Relaxed surfaces of Pd15Se2 (P-4m2)

Miller indices refer to the conventional cell with roughly a = 3.9 Å, c = 17.6 Å. A slab's termination, or an adsorbate's site, needn't be the most stable one. Unless it was free, the lattice is the bulk crystal's, which may come from another functional.

A (001) slab (15 Pd and 2 Se atoms, net moment 3.7 μB), relaxed in r2SCAN+rVV10 with the first 8 atoms held:
17
Lattice="3.9392 0 0 0 3.9392 0 0 0 30.3965" pbc="T T F"
Pd 1.97 0 12.09
Pd 0 1.97 12.155
Pd 0 0 14.04
Pd 1.97 1.97 14.049
Pd 0 1.97 15.932
Pd 1.97 0 15.968
Pd 0 0 17.86
Pd 1.97 1.97 17.851
Pd 0 1.987 8.2
Se 1.97 3.877 8.472
Pd 0 0.005 10.182
Pd 1.97 1.961 10.183
Pd 1.97 0 19.745
Pd 0 1.969 19.82
Pd 0 0 21.745
Pd 1.97 1.969 21.745
Se 0 1.969 23.203

A (115) slab (75 Pd and 10 Se atoms, net moment 18.1 μB), relaxed in r2SCAN+rVV10 with the first 17 atoms held:
85
Lattice="5.5709 0 0 2.7855 22.4596 0 0 0 23.6796" pbc="T T F"
Pd 2.785 4.111 11.536
Pd 5.571 4.078 11.51
Pd 4.178 6.477 11.632
Se 1.393 2.046 11.68
Pd 1.393 6.528 11.672
Pd 5.571 8.87 11.748
Pd 0 0.003 11.84
Pd 2.785 8.877 11.753
Pd 4.178 11.218 11.829
Pd 6.964 11.246 11.851
Pd 2.785 13.594 11.932
Pd 5.571 13.588 11.926
Pd 4.178 15.937 12.008
Pd 6.964 15.988 12.048
Se 4.178 20.419 12
Pd 5.571 18.354 12.143
Pd 2.785 18.387 12.169
Se 1.342 5.791 7.198
Pd 2.788 7.748 7.222
Pd 5.527 7.779 7.193
Pd 1.377 10.092 7.302
Pd 4.155 10.07 7.318
Se 1.245 1.304 7.4
Pd 2.758 12.409 7.392
Pd 5.556 12.405 7.391
Pd 4.151 14.726 7.483
Pd 6.935 14.739 7.489
Pd 2.744 17.066 7.581
Pd 5.528 17.063 7.576
Pd 4.116 19.384 7.716
Pd 6.901 19.436 7.734
Pd 5.492 21.813 7.791
Pd 2.735 21.804 7.939
Pd 0.957 3.55 8.387
Pd 2.743 5.768 9.286
Pd 5.519 5.931 9.308
Se 4.231 3.774 9.436
Pd 2.646 1.761 9.469
Pd 1.39 8.248 9.518
Pd 4.155 8.27 9.506
Pd 2.77 10.626 9.586
Pd 5.567 10.621 9.583
Pd 4.169 12.978 9.672
Pd 6.954 12.975 9.677
Pd 2.77 15.329 9.764
Pd 5.56 15.335 9.765
Se 6.842 22.236 9.836
Pd 4.155 17.717 9.887
Pd 6.94 17.675 9.852
Pd 2.703 20.1 10.041
Pd 5.53 20.14 10.005
Pd 5.488 2.365 13.639
Pd 2.744 2.325 13.675
Se 4.056 0.228 13.844
Pd 1.37 4.747 13.793
Pd 4.155 4.79 13.827
Pd 2.775 7.13 13.915
Pd 5.556 7.136 13.916
Pd 1.384 9.486 14.007
Pd 4.168 9.49 14.003
Pd 2.782 11.844 14.096
Pd 5.556 11.839 14.094
Pd 4.176 14.216 14.162
Pd 6.941 14.194 14.174
Se 7.016 18.69 14.244
Pd 5.432 20.704 14.211
Pd 2.733 16.533 14.372
Pd 5.529 16.697 14.394
Pd 3.742 18.914 15.292
Pd 5.52 0.661 15.741
Pd 2.706 0.652 15.889
Pd 4.116 3.028 15.945
Pd 1.33 3.08 15.963
Pd 2.742 5.402 16.104
Pd 5.529 5.399 16.099
Pd 1.366 7.739 16.196
Pd 4.15 7.726 16.191
Pd 2.77 10.06 16.288
Pd 5.543 10.056 16.287
Se 4.031 21.161 16.28
Pd 4.162 12.372 16.378
Pd 6.94 12.394 16.361
Pd 2.742 14.686 16.487
Pd 5.574 14.717 16.457
Se 4.128 16.673 16.482

A (101) slab (45 Pd and 6 Se atoms, net moment 8.6 μB), relaxed in r2SCAN+rVV10 with the first 21 atoms held:
51
Lattice="3.9392 0 0 0 18.055 0 0 0 26.4201" pbc="T T F"
Pd 0 10.7 10.984
Pd 0 2.414 11.15
Pd 1.97 12.632 11.416
Pd 1.97 4.388 11.591
Pd 0 14.472 11.828
Pd 1.97 16.319 12.24
Se 0 8.776 12.572
Pd 0 0.145 12.661
Pd 1.97 10.229 12.897
Pd 1.97 2.048 13.087
Pd 0 12.14 13.324
Pd 0 3.917 13.504
Se 1.97 5.412 13.839
Pd 1.97 14.051 13.752
Pd 0 6.879 14.167
Pd 0 15.924 14.17
Pd 1.97 17.762 14.581
Pd 0 9.84 14.829
Pd 0 1.555 14.995
Pd 1.97 11.773 15.261
Pd 1.97 3.528 15.436
Pd 0 11.84 7.194
Pd 1.97 13.616 7.634
Pd 0 15.379 8.033
Pd 1.97 17.194 8.445
Se 0 9.779 8.624
Pd 0 0.982 8.85
Pd 1.97 11.169 9.01
Pd 1.97 2.851 9.307
Pd 0 4.754 9.643
Pd 0 13.053 9.555
Se 1.97 6.211 9.923
Pd 1.97 14.933 9.946
Pd 0 7.77 10.222
Pd 0 16.785 10.351
Pd 1.97 0.568 10.765
Pd 0 13.609 15.65
Pd 1.97 15.454 16.062
Pd 0 5.487 16.525
Pd 0 17.308 16.466
Se 0 7.988 16.593
Pd 1.97 9.442 16.738
Pd 1.97 1.116 16.862
Pd 0 11.337 17.123
Pd 0 2.917 17.444
Pd 1.97 13.21 17.57
Se 1.97 4.415 17.858
Pd 0 15.04 17.974
Pd 1.97 16.843 18.381
Pd 0 0.536 18.804
Pd 1.97 2.316 19.255

A (113) slab (75 Pd and 10 Se atoms, net moment 16.5 μB), relaxed in r2SCAN+rVV10:
85
Lattice="5.5709 0 0 2.7855 19.5011 0 0 0 26.8156" pbc="T T F"
Pd 5.542 10.076 7.136
Pd 2.788 9.999 7.17
Se 1.335 8.089 7.434
Pd 4.092 0.385 7.81
Pd 1.283 0.461 7.816
Pd 2.719 17.655 8.175
Pd 5.492 17.662 8.173
Pd 4.132 15.402 8.535
Pd 6.914 15.397 8.527
Se 1.257 3.515 8.685
Pd 2.758 13.115 8.822
Pd 5.542 13.106 8.823
Pd 1.039 5.984 9.096
Pd 4.145 10.843 9.278
Pd 6.957 10.84 9.288
Pd 2.754 8.327 9.467
Pd 5.532 8.51 9.455
Pd 2.683 1.759 9.704
Pd 5.499 1.767 9.773
Se 4.266 6.377 9.893
Pd 4.13 18.849 10.271
Pd 6.91 18.899 10.289
Pd 2.767 4.466 10.508
Pd 2.764 16.529 10.657
Pd 5.547 16.524 10.652
Pd 4.164 14.16 10.973
Pd 6.95 14.18 10.977
Pd 2.776 11.836 11.349
Pd 5.557 11.827 11.345
Se 4.072 2.608 11.542
Pd 4.177 9.408 11.649
Pd 1.405 9.462 11.678
Pd 2.838 7.009 11.936
Pd 5.61 7.024 11.903
Pd 2.769 0.631 12.324
Pd 5.532 0.585 12.343
Se 1.41 5.072 12.568
Pd 4.184 17.726 12.748
Pd 6.964 17.675 12.718
Pd 2.785 15.308 13.06
Pd 5.568 15.309 13.058
Pd 5.603 3.185 13.407
Pd 4.171 12.945 13.411
Pd 6.957 12.928 13.404
Pd 2.782 10.564 13.758
Pd 5.57 10.565 13.756
Pd 1.398 8.147 14.067
Pd 4.178 8.197 14.099
Se 1.412 1.301 14.248
Pd 2.768 5.741 14.493
Pd 5.531 5.787 14.473
Pd 2.825 18.849 14.912
Pd 5.624 18.863 14.881
Pd 4.191 16.411 15.137
Pd 6.963 16.464 15.167
Se 4.074 3.766 15.273
Pd 2.772 14.046 15.471
Pd 5.562 14.036 15.466
Pd 4.164 11.693 15.838
Pd 6.95 11.713 15.842
Pd 2.761 9.348 16.164
Pd 5.55 9.344 16.158
Pd 2.771 1.907 16.306
Pd 1.344 7.024 16.545
Pd 4.125 6.974 16.528
Se 7.053 19.495 16.923
Pd 5.5 4.605 17.045
Pd 2.684 4.613 17.113
Pd 5.54 17.544 17.35
Pd 2.747 17.362 17.36
Pd 4.172 15.032 17.528
Pd 6.931 15.03 17.537
Pd 1.042 0.387 17.715
Pd 2.757 12.767 17.992
Pd 5.543 12.758 17.993
Se 1.258 2.855 18.13
Pd 4.129 10.476 18.288
Pd 6.917 10.471 18.28
Pd 2.707 8.211 18.643
Pd 5.505 8.218 18.641
Pd 1.284 5.911 19
Pd 4.093 5.987 19.007
Se 4.121 17.783 19.382
Pd 5.573 15.872 19.646
Pd 2.757 15.797 19.68

A (111) slab (60 Pd and 8 Se atoms, net moment 13.2 μB), relaxed in r2SCAN+rVV10:
68
Lattice="5.5709 0 0 2.7855 17.8388 0 0 0 24.8157" pbc="T T F"
Se 4.234 11.648 6.557
Pd 2.716 1.548 7.515
Pd 5.499 1.545 7.512
Pd 4.131 13.727 7.65
Pd 6.89 13.618 7.7
Pd 2.683 5.151 7.928
Pd 5.523 5.214 7.995
Pd 4.113 17.246 8.366
Pd 6.903 17.25 8.383
Pd 5.534 11.301 8.544
Pd 2.758 11.435 8.456
Pd 1.317 3.209 9.119
Pd 4.105 3.22 9.154
Pd 3.944 9.031 9.203
Se 4.057 6.59 9.286
Se 7.041 9.514 9.39
Pd 2.724 15.17 9.356
Pd 5.525 15.183 9.364
Pd 2.722 1.103 10.137
Pd 5.521 1.107 10.137
Pd 6.935 12.926 10.325
Pd 4.153 12.986 10.339
Pd 2.727 5.019 10.742
Pd 5.484 5.008 10.769
Pd 5.796 7.842 10.816
Pd 4.131 16.769 11.08
Pd 6.919 16.795 11.094
Pd 2.754 10.658 11.247
Pd 5.565 10.663 11.239
Pd 1.352 2.871 11.84
Pd 4.137 2.798 11.853
Pd 2.752 14.599 12.046
Pd 5.53 14.595 12.049
Se 1.376 6.254 12.346
Se 4.161 8.976 12.47
Pd 2.744 0.634 12.767
Pd 5.538 0.63 12.769
Pd 4.138 12.358 12.976
Pd 6.923 12.431 12.963
Pd 2.78 4.566 13.577
Pd 5.54 4.571 13.569
Pd 4.131 16.299 13.736
Pd 6.919 16.273 13.722
Pd 3.011 7.387 13.999
Pd 2.698 10.222 14.046
Pd 5.512 10.21 14.074
Pd 1.367 2.243 14.476
Pd 4.15 2.303 14.49
Pd 2.736 14.123 14.679
Pd 5.508 14.126 14.679
Se 4.255 5.716 15.426
Pd 2.74 0.047 15.452
Pd 5.509 0.06 15.46
Se 6.842 8.639 15.53
Pd 1.159 6.198 15.612
Pd 4.102 12.02 15.696
Pd 6.891 12.009 15.662
Pd 2.748 3.928 16.271
Pd 5.544 3.794 16.36
Pd 4.113 15.822 16.449
Pd 6.903 15.818 16.433
Pd 2.738 10.015 16.82
Pd 5.469 10.078 16.888
Pd 4.104 1.612 17.115
Pd 1.345 1.502 17.166
Pd 2.714 13.684 17.304
Pd 5.501 13.681 17.301
Se 1.449 3.581 18.259

A (100) slab (45 Pd and 6 Se atoms, net moment 8.7 μB), relaxed in r2SCAN+rVV10 with the first 17 atoms held:
51
Lattice="3.9392 0 0 0 17.62 0 0 0 24.1281" pbc="T T F"
Pd 0 1.91 11.079
Pd 1.97 3.86 11.079
Pd 0 5.775 11.079
Se 1.97 7.307 11.079
Pd 0 8.81 11.079
Pd 0 11.845 11.079
Pd 1.97 13.825 11.079
Pd 0 15.71 11.079
Pd 1.97 17.602 11.079
Pd 0 0.018 13.049
Pd 1.97 1.901 13.049
Pd 0 3.795 13.049
Pd 1.97 5.817 13.049
Se 0 10.313 13.049
Pd 1.97 11.803 13.049
Pd 0 13.76 13.049
Pd 1.97 15.719 13.049
Se 1.97 7.042 6.901
Pd 0 5.517 6.986
Pd 0 1.88 7.19
Pd 1.97 3.755 7.229
Pd 0 12.076 7.15
Pd 1.97 13.907 7.208
Pd 0 15.737 7.192
Pd 1.97 17.616 7.199
Pd 0 7.892 8.414
Se 0 10.308 8.89
Pd 0 0.011 9.138
Pd 0 3.822 9.14
Pd 1.97 5.84 9.081
Pd 1.97 11.777 9.084
Pd 1.97 15.732 9.146
Pd 1.97 1.904 9.153
Pd 0 13.795 9.179
Pd 1.97 3.841 14.934
Pd 0 1.902 14.981
Pd 0 5.855 14.99
Pd 0 11.84 15.043
Pd 1.97 13.827 14.988
Pd 0 15.722 14.982
Pd 1.97 17.617 14.995
Se 1.97 7.367 15.128
Pd 0 8.944 15.274
Pd 0 0.031 16.933
Pd 1.97 1.914 16.927
Pd 0 3.774 16.881
Pd 1.97 5.67 16.897
Pd 0 13.869 16.916
Pd 1.97 15.767 16.941
Pd 1.97 12.024 17.042
Se 0 10.618 17.18

A (113) slab (75 Pd and 10 Se atoms, net moment 17 μB), relaxed in r2SCAN+rVV10 with the first 31 atoms held:
85
Lattice="5.5709 0 0 2.7855 19.5011 0 0 0 26.6152" pbc="T T F"
Pd 2.785 4.379 11.311
Pd 4.178 14.114 11.303
Pd 6.964 14.146 11.318
Pd 2.785 11.815 11.754
Pd 5.571 11.807 11.751
Se 4.178 2.424 11.925
Pd 4.178 9.449 12.174
Pd 1.393 9.507 12.201
Pd 5.571 0.444 12.527
Pd 2.785 0.482 12.545
Pd 2.785 7.121 12.611
Pd 5.571 7.084 12.593
Pd 6.964 17.559 12.937
Pd 4.178 17.617 12.965
Se 1.393 5.141 13.213
Pd 2.785 15.251 13.384
Pd 5.571 15.259 13.388
Pd 5.571 3.186 13.828
Pd 6.964 12.92 13.82
Pd 4.178 12.953 13.835
Pd 2.785 10.614 14.267
Pd 5.571 10.622 14.271
Se 1.393 1.231 14.442
Pd 1.393 8.255 14.69
Pd 4.178 8.314 14.718
Pd 5.571 18.751 15.044
Pd 2.785 5.89 15.11
Pd 5.571 5.928 15.128
Pd 2.785 18.789 15.062
Pd 4.178 16.365 15.454
Pd 6.964 16.424 15.481
Pd 4.155 11.973 7.242
Pd 6.949 11.99 7.256
Pd 2.745 2.63 7.532
Pd 5.463 2.602 7.488
Pd 2.809 9.679 7.605
Pd 5.51 9.701 7.57
Pd 4.106 0.331 7.987
Pd 1.325 0.353 8.008
Se 1.351 7.797 8
Pd 2.736 17.585 8.375
Pd 5.522 17.583 8.372
Pd 4.149 15.325 8.763
Pd 6.934 15.32 8.755
Se 1.289 3.614 9.189
Pd 2.767 13.079 9.239
Pd 5.558 13.074 9.238
Pd 4.157 10.735 9.715
Pd 6.964 10.724 9.717
Pd 1.081 5.939 9.85
Pd 2.758 8.257 10.05
Pd 5.538 8.42 10.043
Pd 2.713 1.688 10.07
Pd 5.526 1.669 10.05
Pd 4.157 18.734 10.464
Pd 6.931 18.795 10.482
Se 4.238 6.342 10.627
Pd 2.777 16.436 10.882
Pd 5.558 16.429 10.88
Se 4.138 3.926 15.755
Pd 2.772 14.082 15.896
Pd 5.566 14.068 15.888
Pd 4.166 11.747 16.31
Pd 6.954 11.762 16.315
Pd 2.771 2.046 16.466
Pd 2.767 9.411 16.739
Pd 5.566 9.406 16.737
Se 4.195 0.03 17.061
Pd 1.372 7.043 17.242
Pd 4.15 7.003 17.213
Pd 0.985 0.453 17.607
Pd 5.543 4.674 17.583
Pd 2.694 17.432 17.647
Pd 5.5 17.621 17.575
Pd 2.73 4.686 17.665
Pd 4.163 15.118 18.01
Pd 6.914 15.127 17.989
Se 1.287 2.809 18.374
Pd 2.751 12.848 18.41
Pd 5.55 12.837 18.41
Pd 4.149 10.589 18.816
Pd 6.937 10.573 18.814
Pd 2.759 8.296 19.165
Pd 5.532 8.301 19.166
Se 4.184 16.969 19.473

A (112) slab (60 Pd and 8 Se atoms, net moment 13.6 μB), relaxed in r2SCAN+rVV10 with the first 27 atoms held:
68
Lattice="5.5709 0 0 0 18.4797 0 0 0 24.4958" pbc="T T F"
Pd 0 4.707 10.227
Pd 2.785 4.667 10.214
Se 4.178 9.414 10.255
Pd 0 14.979 10.553
Pd 2.785 14.987 10.556
Pd 1.393 2.359 10.945
Pd 4.178 2.421 10.965
Pd 2.785 7.56 11.129
Pd 4.178 12.7 11.294
Pd 1.393 12.762 11.313
Pd 0 0.142 11.705
Pd 2.785 0.133 11.702
Se 4.178 5.707 12.004
Pd 0 10.414 12.031
Pd 2.785 10.454 12.044
Pd 1.393 16.363 12.452
Pd 4.178 16.398 12.463
Pd 0 3.827 12.87
Pd 2.785 3.867 12.883
Se 1.393 8.574 12.91
Pd 0 14.148 13.212
Pd 2.785 14.139 13.209
Pd 4.178 1.519 13.601
Pd 1.393 1.581 13.621
Pd 0 6.721 13.785
Pd 1.393 11.86 13.949
Pd 4.178 11.922 13.969
Pd 1.364 18.011 7.263
Pd 4.155 18.033 7.258
Se 1.382 11.574 7.416
Pd 5.494 5.342 7.576
Pd 2.771 5.382 7.616
Pd 2.764 15.816 7.911
Pd 5.542 15.804 7.913
Pd 4.148 3.142 8.307
Pd 1.36 3.161 8.334
Pd 1.384 13.622 8.608
Pd 4.134 13.632 8.64
Pd 2.768 0.992 9.038
Pd 5.55 0.992 9.038
Se 1.314 6.55 9.155
Pd 5.472 11.395 9.291
Pd 2.724 11.219 9.373
Pd 1.007 8.941 9.682
Pd 1.382 17.23 9.838
Pd 4.171 17.223 9.83
Pd 2.771 17.779 14.347
Pd 5.563 17.763 14.341
Pd 2.759 9.544 14.67
Pd 5.51 9.534 14.66
Se 1.425 4.865 14.775
Pd 1.377 15.493 15.115
Pd 4.158 15.489 15.109
Pd 3.837 5.31 15.261
Pd 5.526 3.031 15.54
Pd 2.702 2.861 15.63
Se 4.076 7.703 15.773
Pd 2.753 13.336 15.895
Pd 5.541 13.339 15.896
Pd 1.342 0.645 16.264
Pd 4.17 0.652 16.319
Pd 1.335 11.146 16.544
Pd 4.127 11.129 16.531
Pd 2.756 16.906 16.898
Pd 5.551 16.89 16.903
Pd 5.538 8.916 17.281
Pd 2.686 8.958 17.322
Se 4.187 2.704 17.501

A (102) slab (45 Pd and 6 Se atoms, net moment 8.9 μB), relaxed in r2SCAN+rVV10 with the first 25 atoms held:
51
Lattice="3.9392 0 0 0 19.3012 0 0 0 28.0021" pbc="T T F"
Pd 1.97 11.013 11.544
Pd 0 2.056 11.855
Se 0 7.003 11.909
Pd 1.97 17.017 12.072
Pd 0 12.734 12.314
Se 1.97 3.454 12.48
Pd 1.97 8.363 12.517
Pd 0 18.746 12.845
Pd 0 4.827 13.094
Pd 1.97 14.461 13.086
Pd 0 10.15 13.316
Pd 1.97 1.291 13.67
Pd 0 16.221 13.873
Pd 1.97 11.938 14.115
Pd 0 7.597 14.332
Pd 1.97 18.001 14.669
Pd 0 13.69 14.899
Pd 1.97 9.405 15.141
Pd 0 0.448 15.451
Se 0 5.395 15.505
Pd 1.97 15.409 15.668
Pd 0 11.126 15.91
Se 1.97 1.846 16.076
Pd 1.97 6.755 16.113
Pd 0 17.138 16.441
Pd 0 11.184 7.21
Pd 1.97 12.812 8.024
Se 0 8.959 8.194
Pd 0 14.435 8.765
Pd 1.97 10.169 8.894
Pd 1.97 16.101 9.526
Pd 0 11.845 9.799
Pd 0 17.823 10.299
Pd 1.97 13.584 10.566
Pd 0 9.204 10.679
Pd 1.97 0.259 11.131
Pd 0 15.305 11.325
Pd 0 3.192 16.583
Pd 1.97 12.846 16.663
Pd 0 8.566 16.862
Pd 1.97 18.912 17.275
Pd 0 14.57 17.431
Pd 1.97 10.329 17.69
Pd 1.97 16.284 18.2
Pd 0 1.174 18.42
Pd 0 12.041 18.459
Pd 1.97 13.709 19.219
Pd 0 17.898 19.163
Se 1.97 0.035 19.779
Pd 0 15.314 20.004
Pd 1.97 16.97 20.794

A (112) slab (60 Pd and 8 Se atoms, net moment 12.5 μB), relaxed in r2SCAN+rVV10 with the first 26 atoms held:
68
Lattice="5.5709 0 0 0 18.4797 0 0 0 24.9143" pbc="T T F"
Pd 0 14.979 10.553
Pd 2.785 14.987 10.556
Pd 1.393 2.359 10.945
Pd 4.178 2.421 10.965
Pd 2.785 7.56 11.129
Pd 4.178 12.7 11.294
Pd 1.393 12.762 11.313
Pd 0 0.142 11.705
Pd 2.785 0.133 11.702
Se 4.178 5.707 12.004
Pd 0 10.414 12.031
Pd 2.785 10.454 12.044
Pd 1.393 16.363 12.452
Pd 4.178 16.398 12.463
Pd 0 3.827 12.87
Pd 2.785 3.867 12.883
Se 1.393 8.574 12.91
Pd 0 14.148 13.212
Pd 2.785 14.139 13.209
Pd 4.178 1.519 13.601
Pd 1.393 1.581 13.621
Pd 0 6.721 13.785
Pd 1.393 11.86 13.949
Pd 4.178 11.922 13.969
Pd 0 17.773 14.358
Pd 2.785 17.782 14.361
Pd 1.345 18.023 7.316
Se 1.402 11.587 7.413
Pd 5.472 5.334 7.584
Pd 2.744 5.376 7.628
Pd 2.782 15.885 7.95
Pd 5.533 15.864 7.952
Pd 1.339 3.15 8.366
Pd 4.117 3.16 8.36
Pd 1.393 13.647 8.578
Pd 4.139 13.67 8.619
Pd 2.78 0.962 9.021
Pd 5.509 0.968 9.021
Se 1.287 6.585 9.14
Pd 5.491 11.436 9.287
Pd 2.744 11.264 9.373
Pd 1.05 8.977 9.661
Pd 4.168 17.255 9.786
Pd 1.378 17.239 9.86
Se 4.208 9.425 10.134
Pd 5.543 4.737 10.238
Pd 2.721 4.748 10.251
Pd 2.757 9.544 14.676
Pd 5.507 9.534 14.663
Se 1.422 4.856 14.78
Pd 1.382 15.506 15.128
Pd 4.164 15.522 15.054
Pd 3.836 5.304 15.253
Pd 5.529 3.017 15.541
Pd 2.705 2.845 15.627
Se 4.072 7.696 15.774
Pd 2.724 13.313 15.893
Pd 5.566 13.319 15.894
Pd 1.354 0.611 16.295
Pd 4.178 0.634 16.336
Pd 4.125 11.131 16.548
Pd 1.332 11.121 16.555
Pd 2.748 16.897 16.963
Pd 5.567 16.876 16.965
Pd 2.687 8.947 17.33
Pd 5.53 8.905 17.286
Se 4.187 2.694 17.501
Pd 4.131 14.738 17.599

A (110) slab (60 Pd and 8 Se atoms, net moment 13.8 μB), relaxed in r2SCAN+rVV10 with the first 25 atoms held:
68
Lattice="5.5709 0 0 0 17.62 0 0 0 28.2073" pbc="T T F"
Pd 4.178 0.018 12.711
Pd 4.178 3.795 12.711
Pd 1.393 3.86 12.711
Se 1.393 7.307 12.711
Se 4.178 10.313 12.711
Pd 1.393 13.825 12.711
Pd 4.178 13.76 12.711
Pd 1.393 17.602 12.711
Pd 0 1.901 14.104
Pd 2.785 1.91 14.104
Pd 0 5.817 14.104
Pd 2.785 5.775 14.104
Pd 2.785 8.81 14.104
Pd 0 11.803 14.104
Pd 2.785 11.845 14.104
Pd 0 15.719 14.104
Pd 2.785 15.71 14.104
Pd 1.393 0.018 15.496
Pd 1.393 3.795 15.496
Pd 4.178 3.86 15.496
Se 4.178 7.307 15.496
Se 1.393 10.313 15.496
Pd 1.393 13.76 15.496
Pd 4.178 13.825 15.496
Pd 4.178 17.602 15.496
Pd 1.361 0.085 7.359
Pd 4.153 0.098 7.353
Pd 2.763 2.015 8.636
Pd 5.546 2.02 8.634
Pd 2.76 15.747 8.577
Pd 5.537 15.735 8.579
Se 1.393 11.534 9.35
Pd 1.378 13.844 9.871
Pd 4.13 13.858 9.888
Pd 1.374 0.028 10.009
Pd 4.166 0.026 10.008
Pd 1.374 3.883 9.959
Pd 4.152 3.891 9.999
Pd 5.475 11.922 11.187
Pd 2.791 5.807 11.328
Pd 5.536 5.783 11.335
Pd 2.738 11.785 11.318
Pd 5.558 15.697 11.345
Pd 0.001 1.933 11.366
Pd 2.768 1.927 11.368
Pd 2.782 15.711 11.351
Pd 1.02 9.728 12.32
Pd 0.002 1.841 16.871
Pd 2.804 1.846 16.874
Pd 0.1 5.849 16.851
Pd 2.843 5.821 16.916
Pd 2.763 11.778 16.883
Pd 5.518 11.772 16.873
Pd 2.76 15.791 16.883
Pd 5.557 15.789 16.884
Pd 5.559 8.841 17.014
Pd 4.22 3.732 18.181
Pd 1.41 3.785 18.178
Pd 1.347 13.896 18.172
Pd 4.136 13.875 18.166
Se 1.55 7.307 18.419
Se 4.09 10.376 18.505
Pd 3.908 8.046 19.114
Pd 0.017 5.726 19.538
Pd 5.55 11.995 19.552
Pd 2.699 12.05 19.582
Pd 2.768 5.477 19.699
Se 4.174 6.7 21.185
